Relaxed point defects in Ba3SiS5 (Pnma)

Each is one defect in a periodic cell, named by the atoms that it adds and removes. Nearby atoms may have rearranged, and its site needn't be the most stable one. Unless it was free, the lattice is the bulk crystal's, which may come from another functional.

Na in place of one Ba atom (Ba23NaS40Si8, atomic moments summing to 0.6 μB), loosely relaxed in r2SCAN+rVV10:
72
Lattice="0 -9.4776 -8.5448 0 9.4776 -8.5448 11.941 0 -8.5448" pbc="T T T"
Ba 9.873 -0.239 -22.044
S 11.873 2.343 -21.55
S 8.698 2.341 -20.191
S 8.785 -2.391 -19.837
S 5.254 0.626 -19.783
Si 10.795 2.336 -19.752
S 11.281 0.578 -18.695
S 11.278 4.08 -18.684
S 11.151 -5.67 -18.072
Ba 11.666 -2.478 -18.044
Ba 11.688 7.078 -18.049
Ba 8.031 -4.841 -17.822
Ba 8.146 0.199 -17.77
Ba 8.132 4.543 -17.81
S 6.015 -2.283 -17.228
S 5.901 2.365 -16.962
Ba 3.743 -0.118 -16.425
S 9.5 -6.983 -15.91
S 9.237 7.089 -15.862
S 9.23 -2.33 -15.834
S 0.628 -0.561 -15.485
S 9.153 2.362 -15.533
Si 7.147 7.119 -15.461
Si 7.139 -2.344 -15.447
S 6.661 -4.149 -14.469
Si 1.16 -2.337 -14.498
S 6.641 -0.614 -14.371
S 6.609 5.387 -14.401
S 3.214 2.365 -14.332
S 3.266 -2.338 -14.122
Ba 6.257 2.38 -13.782
Ba 6.109 -7.097 -13.744
Ba 9.854 -4.558 -13.564
Ba 9.746 4.918 -13.551
Ba 9.8 -0.174 -13.43
S 11.868 2.636 -12.786
S 0.086 -2.425 -12.678
Ba 2.251 -4.867 -12.175
Ba 2.168 0.181 -12.162
Ba 2.158 4.534 -12.179
Ba 5.703 -2.371 -11.876
Ba 5.675 7.137 -11.872
S 8.663 2.441 -11.536
S 8.743 -2.436 -11.307
S 5.332 -5.348 -11.221
S 5.321 0.614 -11.222
S 5.293 4.137 -11.204
Si 10.733 2.372 -11.02
S 11.191 0.448 -10.354
Si 4.76 -7.097 -10.187
Si 4.815 2.364 -10.178
S 2.795 -2.372 -10.101
S 2.796 7.124 -10.117
S 2.675 -7.06 -9.803
S 2.719 2.36 -9.806
Ba 8.135 0.135 -9.301
S 6.025 -2.369 -8.691
S 5.912 2.352 -8.377
Ba 3.777 -4.582 -7.856
Ba 3.785 -0.203 -7.9
Ba 3.801 4.966 -7.938
Ba 0.268 2.359 -7.553
Na 0.58 -7.109 -7.292
S 0.687 5.367 -6.984
S 0.696 -4.186 -6.928
S 0.638 -0.64 -6.948
Si 1.169 -2.408 -5.925
S 6.732 -0.556 -5.902
S 3.132 2.376 -5.834
S 3.268 -2.348 -5.543
S 0.075 -2.403 -4.129
Ba 2.088 0.221 -3.604

N in place of one S atom (Ba24NS39Si8, charge -1), loosely relaxed in r2SCAN+rVV10:
72
Lattice="0 -9.4776 -8.5448 0 9.4776 -8.5448 11.941 0 -8.5448" pbc="T T T"
Ba 9.769 -0.182 -21.99
S 11.862 2.364 -21.476
S 8.661 2.37 -20.086
S 8.759 -2.388 -19.807
S 5.342 0.626 -19.667
Si 10.751 2.368 -19.688
S 11.297 -5.356 -18.679
S 11.233 4.126 -18.656
S 11.226 0.612 -18.649
Si 5.017 2.371 -18.433
Ba 11.629 -2.361 -18.054
Ba 11.627 7.099 -18.056
Ba 8.143 -4.938 -17.771
Ba 7.936 0.332 -17.652
Ba 7.933 4.407 -17.655
S 6.036 -2.414 -17.232
N 5.882 2.377 -17.012
Ba 3.84 -0.142 -16.462
S 9.233 -2.393 -15.809
S 9.232 7.131 -15.809
S 9.143 -7.109 -15.522
S 0.67 -0.621 -15.504
S 9.182 2.37 -15.513
Si 7.142 -2.404 -15.447
Si 7.142 7.142 -15.447
Si 1.178 -2.378 -14.473
S 6.624 -4.145 -14.394
S 6.641 -0.642 -14.423
S 3.12 2.368 -14.392
S 6.64 5.382 -14.42
Ba 6.205 2.37 -14.17
S 3.273 -2.383 -14.105
Ba 6.218 -7.107 -13.717
Ba 9.782 -0.191 -13.464
Ba 9.783 4.929 -13.466
Ba 9.77 -4.556 -13.444
S 11.905 2.368 -12.954
S 0.083 -2.378 -12.677
Ba 2.176 0.179 -12.18
Ba 2.172 4.558 -12.179
Ba 2.214 -4.947 -12.094
Ba 5.703 -2.395 -11.842
Ba 5.699 7.134 -11.84
S 8.692 2.37 -11.579
S 8.759 -2.35 -11.261
S 5.339 0.63 -11.333
S 5.337 4.108 -11.333
Si 10.78 2.369 -11.175
S 5.341 -5.366 -11.129
Si 4.834 2.369 -10.277
S 2.786 -2.353 -10.095
S 11.295 0.617 -10.133
S 2.784 7.09 -10.093
S 2.73 2.368 -9.865
S 2.803 -7.107 -9.747
Ba 8.145 0.199 -9.226
S 6.036 -2.326 -8.687
S 5.897 2.368 -8.452
Ba 3.841 -4.6 -7.914
Ba 3.802 -0.169 -7.899
Ba 3.804 4.905 -7.898
Ba 0.3 -7.109 -7.585
Ba 0.291 2.37 -7.592
S 0.667 -4.119 -6.953
S 0.661 -0.611 -6.968
S 0.658 5.35 -6.967
Si 1.178 -2.36 -5.928
S 6.623 -0.593 -5.85
S 3.184 2.369 -5.832
S 3.273 -2.358 -5.56
S 0.083 -2.356 -4.132
Ba 2.215 0.208 -3.55

N in place of one S atom (Ba24NS39Si8, charge +1), loosely relaxed in r2SCAN+rVV10:
72
Lattice="0 -9.4776 -8.5448 0 9.4776 -8.5448 11.941 0 -8.5448" pbc="T T T"
Ba 9.832 -0.143 -22.033
S 8.804 2.37 -20.073
S 8.78 -2.341 -19.803
Si 10.912 2.37 -19.745
S 5.382 0.679 -19.238
S 11.227 -5.347 -18.762
S 11.374 0.599 -18.715
S 11.376 4.14 -18.713
Si 4.573 2.369 -18.19
Ba 11.66 -2.404 -18.029
Ba 11.662 7.142 -18.028
Ba 8.139 -4.978 -17.794
Ba 8.203 0.101 -17.747
Ba 8.205 4.637 -17.746
S 6.08 -2.576 -17.221
Ba 3.853 -0.436 -16.507
N 4.849 2.365 -16.482
S 9.242 -2.455 -15.8
S 9.243 7.192 -15.801
S 9.084 2.368 -15.679
S 9.136 -7.108 -15.526
S 0.74 -0.598 -15.471
Si 7.147 -2.472 -15.415
Si 7.148 7.211 -15.415
S 3.554 2.371 -15.28
Si 1.177 -2.392 -14.462
S 6.625 -0.676 -14.465
S 6.626 5.415 -14.463
S 6.64 -4.184 -14.301
S 3.27 -2.457 -14.06
Ba 6.345 2.37 -14.042
Ba 6.248 -7.108 -13.538
Ba 9.832 -4.597 -13.49
Ba 9.762 -0.23 -13.482
Ba 9.763 4.968 -13.481
S 0.088 2.371 -13.006
S 11.847 2.369 -13.034
S 0.068 -2.385 -12.674
Ba 2.161 -4.933 -12.138
Ba 2.182 0.064 -12.09
Ba 2.183 4.675 -12.089
Ba 5.699 -2.415 -11.814
Ba 5.697 7.155 -11.814
S 8.649 2.367 -11.642
S 5.304 0.646 -11.422
S 5.306 4.093 -11.42
S 8.78 -2.398 -11.259
Si 10.736 2.369 -11.253
S 5.38 -5.417 -10.691
Si 4.83 2.369 -10.313
S 11.229 0.607 -10.216
S 2.78 -2.291 -10.112
S 2.78 7.031 -10.112
S 2.48 -7.109 -9.931
S 2.734 2.369 -9.874
Ba 8.141 0.236 -9.248
S 6.079 -2.163 -8.676
S 5.896 2.368 -8.487
Ba 3.852 -4.303 -7.962
Ba 3.813 -0.077 -7.831
Ba 3.816 4.815 -7.83
Ba 0.24 -7.108 -7.697
Ba 0.253 2.369 -7.617
S 0.639 -0.61 -6.968
S 0.639 5.349 -6.968
S 0.739 -4.14 -6.927
Si 1.178 -2.348 -5.918
S 6.644 -0.553 -5.755
S 3.235 2.37 -5.752
S 3.27 -2.283 -5.516
S 0.068 -2.354 -4.13
Ba 2.162 0.194 -3.595

N in place of one S atom (Ba24NS39Si8, charge +3), loosely relaxed in r2SCAN+rVV10:
72
Lattice="0 -9.4776 -8.5448 0 9.4776 -8.5448 11.941 0 -8.5448" pbc="T T T"
Ba 9.787 -0.166 -21.987
S 11.898 2.549 -21.605
S 8.694 2.443 -20.144
S 8.767 -2.323 -19.831
Si 10.792 2.461 -19.774
S 5.257 0.637 -19.669
S 11.216 -5.319 -18.804
S 11.274 0.661 -18.808
S 11.244 4.183 -18.674
Ba 11.495 -2.322 -18.099
Ba 11.603 7.162 -18.017
Ba 8.079 -4.941 -17.827
Ba 8.075 0.246 -17.783
Ba 8.133 4.541 -17.7
S 6.027 -2.418 -17.353
S 5.638 2.389 -16.752
Ba 3.807 -0.375 -16.588
Ba 11.935 -7.07 -16.268
S 9.228 -2.347 -15.897
S 9.282 7.131 -15.766
S 9.031 -7.116 -15.57
Si 7.13 -2.396 -15.572
S 9.109 2.355 -15.557
S 0.784 -0.48 -15.382
Si 7.183 7.109 -15.427
S 6.68 -4.231 -14.645
S 6.587 -0.664 -14.505
Si 1.239 -2.327 -14.435
S 6.643 5.336 -14.439
S 3.325 -2.362 -14.093
Ba 6.258 -7.109 -13.75
Ba 6.453 2.294 -13.75
Ba 9.756 -4.517 -13.551
Ba 9.782 -0.203 -13.544
Ba 9.805 4.972 -13.454
S 11.84 2.333 -13.018
S 0.197 -2.342 -12.596
Ba 2.129 -5.007 -12.257
Ba 2.01 0.319 -12.215
Ba 5.934 -2.637 -12.107
Ba 2.013 4.818 -11.969
Ba 5.716 7.13 -11.918
S 8.635 2.32 -11.56
S 5.069 4.114 -11.59
N 4.692 1.074 -11.535
S 8.835 -2.379 -11.298
Si 10.74 2.354 -11.235
S 5.199 -5.356 -11.1
S 4.959 -0.268 -10.595
Si 4.55 2.437 -10.441
S 3.273 -1.681 -10.282
S 11.25 0.613 -10.183
Si 4.665 -7.117 -10.087
S 2.728 7.143 -10.102
S 2.528 2.496 -9.826
S 2.581 -7.085 -9.728
Ba 8.131 0.159 -9.184
S 6.16 -2.355 -8.714
S 5.803 2.386 -8.727
Ba 3.938 -4.304 -8.035
Ba 3.776 4.887 -7.882
Ba 3.857 0.029 -7.64
Ba 0.215 2.399 -7.613
S 0.846 -4.124 -7.138
S 0.7 -0.623 -7.099
S 0.645 5.424 -6.925
Si 1.204 -2.355 -6.029
S 6.66 -0.598 -5.863
S 3.184 2.438 -5.772
S 3.279 -2.35 -5.555
S 0.047 -2.353 -4.263
Ba 2.112 0.18 -3.587

N in place of one S atom (Ba24NS39Si8, atomic moments summing to 0.6 μB), loosely relaxed in r2SCAN+rVV10:
72
Lattice="0 -9.4776 -8.5448 0 9.4776 -8.5448 11.941 0 -8.5448" pbc="T T T"
Ba 9.797 -0.163 -22.013
S 11.897 2.369 -21.499
S 8.694 2.372 -20.051
S 8.771 -2.352 -19.798
Si 10.797 2.37 -19.702
S 5.392 0.635 -19.552
S 11.277 -5.358 -18.706
S 11.286 0.606 -18.678
S 11.291 4.133 -18.68
Ba 11.664 -2.377 -18.052
Ba 11.667 7.117 -18.052
Ba 8.138 -4.947 -17.776
Ba 8.111 0.154 -17.722
Ba 8.118 4.59 -17.725
S 6.048 -2.447 -17.218
N 5.477 2.362 -16.839
Ba 3.827 -0.22 -16.448
S 9.238 -2.413 -15.806
S 9.238 7.151 -15.805
S 9.085 2.372 -15.63
S 9.132 -7.108 -15.525
S 0.682 -0.619 -15.501
Si 7.144 -2.419 -15.426
Si 7.144 7.159 -15.426
Si 1.176 -2.383 -14.475
S 3.166 2.369 -14.495
S 6.631 -4.153 -14.358
S 6.642 -0.648 -14.421
S 6.641 5.387 -14.422
S 3.27 -2.408 -14.095
Ba 6.214 2.37 -14.088
Ba 6.239 -7.108 -13.692
Ba 9.799 -4.576 -13.472
Ba 9.772 -0.205 -13.469
Ba 9.77 4.943 -13.469
S 11.873 2.369 -12.99
S 0.081 -2.379 -12.68
Ba 2.191 0.172 -12.185
Ba 2.191 4.567 -12.184
Ba 2.187 -4.939 -12.126
Ba 5.695 -2.379 -11.835
Ba 5.694 7.116 -11.834
S 8.671 2.369 -11.602
S 8.771 -2.387 -11.255
S 5.34 0.632 -11.333
S 5.34 4.105 -11.33
Si 10.759 2.369 -11.205
S 5.392 -5.374 -11
Si 4.836 2.368 -10.269
S 11.277 0.618 -10.161
S 2.801 -2.348 -10.118
S 2.801 7.086 -10.118
Si 4.846 -7.11 -9.885
S 2.732 2.368 -9.866
S 2.699 -7.109 -9.779
Ba 8.141 0.209 -9.229
S 6.048 -2.29 -8.674
S 5.899 2.367 -8.443
Ba 3.829 -4.522 -7.902
Ba 3.805 -0.145 -7.89
Ba 3.807 4.884 -7.89
Ba 0.265 -7.108 -7.593
Ba 0.268 2.369 -7.603
S 0.681 -4.12 -6.958
S 0.654 -0.607 -6.969
S 0.652 5.346 -6.969
Si 1.176 -2.356 -5.931
S 6.632 -0.585 -5.813
S 3.201 2.372 -5.8
S 3.271 -2.333 -5.553
S 0.081 -2.361 -4.136
Ba 2.189 0.199 -3.584

N in place of one S atom (Ba24NS39Si8, charge +2, atomic moments summing to 0.6 μB), loosely relaxed in r2SCAN+rVV10:
72
Lattice="0 -9.4776 -8.5448 0 9.4776 -8.5448 11.941 0 -8.5448" pbc="T T T"
Ba 9.817 -0.15 -22.011
S 8.789 2.371 -20.06
S 8.776 -2.35 -19.809
Si 10.899 2.37 -19.736
S 5.382 0.654 -19.2
S 11.24 -5.347 -18.765
S 11.364 0.598 -18.706
S 11.366 4.139 -18.702
Ba 11.641 -2.409 -18.02
Ba 11.643 7.146 -18.018
Ba 8.155 -4.981 -17.804
Ba 8.231 0.083 -17.734
Ba 8.234 4.654 -17.732
S 6.076 -2.622 -17.236
Ba 3.828 -0.581 -16.532
N 4.919 2.366 -16.526
S 9.239 -2.47 -15.797
S 9.239 7.209 -15.797
S 9.096 2.368 -15.667
S 9.108 -7.109 -15.512
S 0.781 -0.576 -15.451
Si 7.142 -2.483 -15.429
S 3.702 2.372 -15.38
Si 7.142 7.224 -15.428
S 6.609 -0.663 -14.524
S 6.612 5.402 -14.524
Si 1.177 -2.389 -14.448
S 6.625 -4.174 -14.288
S 3.268 -2.474 -14.041
Ba 6.453 2.369 -13.969
Ba 6.288 -7.107 -13.582
Ba 9.815 -4.589 -13.471
Ba 9.777 -0.243 -13.486
Ba 9.779 4.981 -13.483
S 0.069 2.372 -13.003
S 11.854 2.368 -13.038
S 0.061 -2.375 -12.666
Ba 2.138 -4.928 -12.139
Ba 2.143 0.057 -12.045
Ba 2.143 4.683 -12.042
Ba 5.708 -2.385 -11.829
Ba 5.708 7.122 -11.828
S 8.665 2.368 -11.637
S 5.274 0.654 -11.46
S 5.276 4.083 -11.456
S 8.775 -2.389 -11.262
Si 10.753 2.368 -11.256
S 5.385 -5.392 -10.649
Si 4.812 2.368 -10.332
S 11.241 0.606 -10.219
S 2.771 -2.283 -10.119
S 2.771 7.023 -10.119
S 2.48 -7.107 -9.904
S 2.723 2.369 -9.862
Si 4.564 -7.108 -9.737
Ba 8.157 0.24 -9.259
S 6.075 -2.113 -8.69
S 5.901 2.367 -8.518
Ba 3.825 -4.158 -7.99
Ba 3.802 -0.035 -7.804
Ba 3.806 4.774 -7.803
Ba 0.159 -7.109 -7.696
Ba 0.258 2.368 -7.613
S 0.628 -0.623 -6.961
S 0.629 5.36 -6.961
S 0.777 -4.163 -6.907
Si 1.176 -2.351 -5.903
S 6.628 -0.564 -5.74
S 3.256 2.37 -5.711
S 3.267 -2.267 -5.496
S 0.06 -2.363 -4.12
Ba 2.139 0.188 -3.594

Co in place of one Si atom (Ba24CoS40Si7, charge -1, atomic moments summing to 3.4 μB), loosely relaxed in r2SCAN+rVV10:
72
Lattice="0 -9.4776 -8.5448 0 9.4776 -8.5448 11.941 0 -8.5448" pbc="T T T"
Ba 9.794 -0.187 -22.024
S 11.886 2.367 -21.488
S 8.671 2.369 -20.096
S 8.777 -2.367 -19.819
S 5.312 0.611 -19.763
Si 10.766 2.368 -19.71
S 11.274 -5.352 -18.676
S 11.239 0.605 -18.676
S 11.242 4.133 -18.679
Ba 11.653 -2.373 -18.061
Ba 11.652 7.11 -18.061
Ba 8.072 -4.944 -17.757
Ba 8.122 0.187 -17.742
Ba 8.122 4.549 -17.743
S 6.039 -2.366 -17.236
S 5.889 2.367 -16.93
Ba 3.808 -0.191 -16.434
S 9.242 -2.367 -15.822
S 9.243 7.104 -15.822
S 9.164 -7.108 -15.528
S 0.663 -0.615 -15.518
S 9.135 2.369 -15.528
Si 7.146 -2.367 -15.449
Si 7.147 7.104 -15.45
Si 1.179 -2.365 -14.477
S 6.653 -4.122 -14.411
S 6.648 -0.601 -14.432
S 3.159 2.368 -14.374
S 6.649 5.338 -14.433
S 3.272 -2.375 -14.11
Ba 6.256 -7.109 -13.784
Ba 6.198 2.368 -13.698
Ba 9.794 -4.553 -13.479
Ba 9.778 -0.177 -13.48
Ba 9.78 4.913 -13.482
S 11.88 2.366 -12.952
S 0.082 -2.369 -12.683
Ba 2.178 -4.919 -12.173
Ba 2.208 0.196 -12.105
Ba 2.207 4.542 -12.103
Ba 5.713 -2.381 -11.881
Ba 5.712 7.115 -11.881
S 8.685 2.369 -11.546
S 8.776 -2.373 -11.271
S 5.313 -5.353 -11.217
S 5.34 0.526 -11.237
Si 10.778 2.368 -11.161
S 5.337 4.208 -11.238
Si 4.806 -7.11 -10.188
Co 4.787 2.367 -10.198
S 2.787 -2.398 -10.107
S 11.272 0.612 -10.128
S 2.784 7.133 -10.105
S 2.704 -7.11 -9.829
S 2.614 2.368 -9.755
Ba 8.073 0.204 -9.212
S 6.04 -2.375 -8.691
S 5.881 2.368 -8.308
Ba 3.807 -4.551 -7.887
Ba 3.81 -0.137 -7.927
Ba 3.812 4.872 -7.928
Ba 0.278 -7.109 -7.579
Ba 0.275 2.368 -7.589
S 0.661 -4.125 -6.973
S 0.659 -0.619 -6.96
S 0.658 5.356 -6.96
Si 1.178 -2.376 -5.932
S 6.655 -0.619 -5.866
S 3.172 2.369 -5.803
S 3.272 -2.368 -5.566
S 0.081 -2.37 -4.139
Ba 2.179 0.176 -3.629

Co in place of one Si atom (Ba24CoS40Si7, charge +1, atomic moments summing to 3.4 μB), loosely relaxed in r2SCAN+rVV10:
72
Lattice="0 -9.4776 -8.5448 0 9.4776 -8.5448 11.941 0 -8.5448" pbc="T T T"
Ba 9.759 -0.289 -21.989
S 11.721 2.368 -21.648
S 8.641 2.37 -20.128
S 8.777 -2.305 -19.868
Si 10.738 2.369 -19.781
S 5.28 0.593 -19.668
S 11.293 0.624 -18.757
S 11.297 4.114 -18.758
S 11.251 -5.367 -18.6
Ba 8.096 -4.713 -18.01
Ba 11.69 -2.359 -18.044
Ba 11.69 7.096 -18.044
Ba 8.135 0.199 -17.736
Ba 8.135 4.537 -17.736
S 6.044 -2.334 -17.233
S 5.905 2.368 -16.878
Ba 3.829 -0.21 -16.415
S 8.283 -7.11 -15.983
S 9.233 -2.378 -15.836
S 9.234 7.114 -15.837
S 9.187 2.368 -15.567
S 0.641 -0.615 -15.493
Si 7.139 -2.374 -15.435
Si 7.14 7.11 -15.436
Si 1.168 -2.369 -14.463
S 6.629 -4.135 -14.406
S 6.656 -0.608 -14.404
S 6.655 5.345 -14.405
S 3.171 2.367 -14.343
S 3.26 -2.354 -14.085
Ba 6.224 2.368 -13.707
Ba 6.086 -7.11 -13.589
Ba 9.812 -0.138 -13.557
Ba 9.812 4.875 -13.558
Ba 9.757 -4.453 -13.444
S 11.892 2.368 -12.915
S 0.076 -2.397 -12.668
Ba 2.157 -4.912 -12.14
Ba 2.187 0.213 -12.099
Ba 2.187 4.526 -12.098
Ba 5.663 -2.411 -11.898
Ba 5.663 7.146 -11.898
S 8.691 2.368 -11.576
S 8.778 -2.436 -11.322
S 5.391 0.522 -11.171
S 5.392 4.212 -11.171
S 5.28 -5.336 -11.123
Si 10.772 2.368 -11.131
Si 4.803 -7.11 -10.112
S 2.802 -2.349 -10.099
S 11.25 0.625 -10.056
Co 5.028 2.368 -10.116
S 2.8 7.086 -10.097
S 2.699 -7.11 -9.793
S 2.858 2.369 -9.653
Ba 8.095 -0.028 -9.465
S 6.045 -2.406 -8.689
S 6.242 2.368 -8.172
Ba 3.829 -4.531 -7.869
Ba 3.848 -0.194 -7.883
Ba 3.849 4.93 -7.881
Ba 0.458 -7.108 -7.589
Ba 0.321 2.368 -7.62
S 0.642 -4.124 -6.951
S 0.68 -0.61 -6.959
S 0.681 5.348 -6.959
Si 1.168 -2.372 -5.919
S 6.631 -0.607 -5.862
S 3.16 2.369 -5.82
S 3.259 -2.386 -5.54
S 0.075 -2.343 -4.125
Ba 2.158 0.17 -3.597

Co in place of one Si atom (Ba24CoS40Si7, charge +3), loosely relaxed in r2SCAN+rVV10:
72
Lattice="0 -9.4776 -8.5448 0 9.4776 -8.5448 11.941 0 -8.5448" pbc="T T T"
Ba 9.786 -0.228 -22.026
S 11.843 2.367 -21.586
S 8.727 2.38 -20.068
S 5.273 0.635 -19.867
S 8.771 -2.374 -19.798
Si 10.826 2.371 -19.756
S 11.314 -5.338 -18.699
S 11.334 0.621 -18.719
S 11.354 4.124 -18.727
Ba 11.647 -2.341 -18.016
Ba 11.65 7.083 -18.02
Ba 8.156 0.205 -17.769
Ba 8.163 4.533 -17.763
Ba 8.181 -4.845 -17.737
S 6.071 -2.221 -17.243
S 5.909 2.372 -16.985
Ba 3.812 -0.088 -16.368
S 9.227 -2.314 -15.796
S 9.234 7.049 -15.79
S 9.036 -7.098 -15.626
S 0.639 -0.616 -15.502
S 9.123 2.369 -15.52
Si 7.13 -2.318 -15.424
Si 7.137 7.052 -15.423
S 6.598 -4.119 -14.482
Si 1.16 -2.358 -14.452
S 6.619 -0.595 -14.324
S 3.231 2.366 -14.31
S 6.621 5.33 -14.322
S 3.254 -2.301 -14.052
Ba 6.516 -7.109 -13.684
Ba 6.287 2.366 -13.702
Ba 9.785 -4.51 -13.494
Ba 9.8 -0.168 -13.462
Ba 9.804 4.908 -13.454
S 0.056 -2.362 -12.661
Ba 2.128 0.19 -12.199
Ba 2.131 4.561 -12.221
Ba 2.138 -4.81 -12.055
Ba 5.701 -2.394 -11.867
Ba 5.702 7.128 -11.868
S 8.733 2.363 -11.522
S 5.272 -5.374 -11.322
S 8.773 -2.355 -11.243
Si 10.847 2.368 -11.183
S 5.31 0.649 -10.871
S 5.32 4.063 -10.918
Si 4.797 -7.107 -10.237
S 2.783 7.147 -10.154
S 2.792 -2.414 -10.149
S 11.319 0.6 -10.15
Co 4.605 2.37 -9.994
S 2.535 2.407 -9.88
S 2.704 -7.107 -9.825
Ba 8.19 0.109 -9.177
S 6.078 -2.531 -8.698
Ba 3.783 -0.522 -7.976
S 5.099 2.381 -7.954
Ba 3.767 5.271 -7.972
Ba 3.811 -4.651 -7.819
Ba 0.243 -7.106 -7.615
Ba 0.164 2.37 -7.628
S 0.639 -4.121 -6.955
S 0.728 -0.581 -6.928
S 0.722 5.327 -6.92
S 3.594 2.375 -6.521
Si 1.159 -2.373 -5.913
S 6.602 -0.619 -5.947
S 3.254 -2.429 -5.51
S 0.035 2.368 -4.436
S 0.051 -2.367 -4.123
Ba 2.143 0.073 -3.516

Co in place of one Si atom (Ba24CoS40Si7, charge -3, atomic moments summing to 1.8 μB), loosely relaxed in r2SCAN+rVV10:
72
Lattice="0 -9.4776 -8.5448 0 9.4776 -8.5448 11.941 0 -8.5448" pbc="T T T"
Ba 9.81 -0.189 -22.025
S 11.888 2.369 -21.473
S 8.65 2.37 -20.112
S 8.79 -2.365 -19.823
S 5.327 0.619 -19.761
Si 10.745 2.37 -19.713
S 11.271 -5.356 -18.667
S 11.18 0.592 -18.686
S 11.181 4.146 -18.686
Ba 11.644 -2.374 -18.068
Ba 11.644 7.113 -18.067
Ba 7.997 -4.988 -17.754
Ba 8.104 0.195 -17.737
Ba 8.101 4.54 -17.737
S 6.047 -2.348 -17.227
S 5.873 2.366 -16.901
Ba 3.812 -0.209 -16.413
S 9.25 -2.351 -15.831
S 9.25 7.089 -15.831
S 9.242 -7.11 -15.502
S 0.665 -0.625 -15.521
S 9.137 2.369 -15.536
Si 7.153 -2.347 -15.444
Si 7.154 7.085 -15.443
Si 1.196 -2.377 -14.484
S 6.694 -4.105 -14.403
S 6.67 -0.572 -14.438
S 3.136 2.369 -14.376
S 6.67 5.309 -14.438
S 3.284 -2.409 -14.131
Ba 6.27 -7.11 -13.864
Ba 9.809 -4.551 -13.48
Ba 9.781 -0.165 -13.495
Ba 6.103 2.369 -13.512
Ba 9.783 4.901 -13.496
S 11.878 2.366 -12.948
S 0.09 -2.377 -12.692
Ba 2.186 -4.923 -12.186
Ba 2.258 0.225 -12.022
Ba 2.257 4.512 -12.019
Ba 5.715 -2.373 -11.882
Ba 5.714 7.108 -11.882
S 8.693 2.368 -11.556
S 8.791 -2.375 -11.277
S 5.329 -5.362 -11.215
S 5.298 0.417 -11.178
Si 10.781 2.368 -11.155
S 5.299 4.317 -11.178
Co 4.746 2.366 -10.255
Si 4.817 -7.11 -10.175
S 2.761 -2.478 -10.099
S 11.269 0.617 -10.116
S 2.76 7.213 -10.097
S 2.712 -7.11 -9.828
S 2.486 2.368 -9.765
Ba 7.997 0.246 -9.208
S 6.047 -2.392 -8.682
S 5.936 2.368 -8.306
Ba 3.865 0.021 -8.086
Ba 3.866 4.714 -8.087
Ba 3.813 -4.534 -7.869
Ba 0.303 -7.109 -7.566
Ba 0.303 2.368 -7.62
S 0.664 -4.115 -6.977
S 0.66 -0.615 -6.973
S 0.657 5.352 -6.972
Si 1.196 -2.364 -5.939
S 6.694 -0.636 -5.856
S 3.167 2.368 -5.768
S 3.284 -2.335 -5.586
S 0.089 -2.362 -4.148
Ba 2.188 0.181 -3.642

Co in place of one Si atom (Ba24CoS40Si7, charge -2, atomic moments summing to 2.6 μB), loosely relaxed in r2SCAN+rVV10:
72
Lattice="0 -9.4776 -8.5448 0 9.4776 -8.5448 11.941 0 -8.5448" pbc="T T T"
Ba 9.802 -0.183 -22.024
S 11.889 2.368 -21.477
S 8.66 2.369 -20.101
S 8.782 -2.366 -19.823
S 5.322 0.616 -19.761
Si 10.755 2.369 -19.709
S 11.274 -5.355 -18.67
S 11.207 0.597 -18.679
S 11.208 4.14 -18.68
Ba 11.646 -2.375 -18.066
Ba 11.645 7.113 -18.065
Ba 8.039 -4.969 -17.755
Ba 8.111 0.19 -17.739
Ba 8.11 4.546 -17.739
S 6.043 -2.364 -17.235
S 5.882 2.367 -16.912
Ba 3.814 -0.201 -16.425
S 9.246 -2.366 -15.826
S 9.246 7.104 -15.826
S 9.214 -7.108 -15.51
Si 7.149 -2.362 -15.45
S 0.668 -0.62 -15.518
S 9.134 2.368 -15.53
Si 7.15 7.099 -15.45
Si 1.188 -2.372 -14.481
S 6.669 -4.116 -14.408
S 6.66 -0.589 -14.443
S 3.147 2.368 -14.376
S 6.661 5.327 -14.444
S 3.28 -2.402 -14.126
Ba 6.264 -7.109 -13.826
Ba 6.149 2.369 -13.595
Ba 9.802 -4.558 -13.48
Ba 9.777 -0.17 -13.488
Ba 9.778 4.907 -13.489
S 11.879 2.366 -12.95
S 0.086 -2.374 -12.689
Ba 2.181 -4.922 -12.172
Ba 2.229 0.204 -12.071
Ba 2.23 4.533 -12.069
Ba 5.714 -2.375 -11.883
Ba 5.713 7.109 -11.883
S 8.69 2.369 -11.549
S 8.782 -2.375 -11.277
S 5.323 -5.357 -11.214
S 5.317 0.46 -11.206
Si 10.78 2.368 -11.159
S 5.317 4.274 -11.209
Si 4.814 -7.11 -10.179
Co 4.76 2.368 -10.227
S 2.772 -2.436 -10.096
S 11.271 0.615 -10.122
S 2.769 7.172 -10.094
S 2.711 -7.11 -9.825
S 2.534 2.368 -9.784
Ba 8.039 0.23 -9.209
S 6.044 -2.376 -8.69
S 5.924 2.369 -8.314
Ba 3.838 -0.07 -7.993
Ba 3.839 4.805 -7.995
Ba 3.814 -4.541 -7.879
Ba 0.292 -7.109 -7.57
Ba 0.289 2.368 -7.607
S 0.666 -4.121 -6.973
S 0.658 -0.617 -6.969
S 0.656 5.354 -6.969
Si 1.187 -2.369 -5.937
S 6.67 -0.624 -5.862
S 3.17 2.368 -5.777
S 3.28 -2.341 -5.581
S 0.085 -2.366 -4.145
Ba 2.183 0.18 -3.628
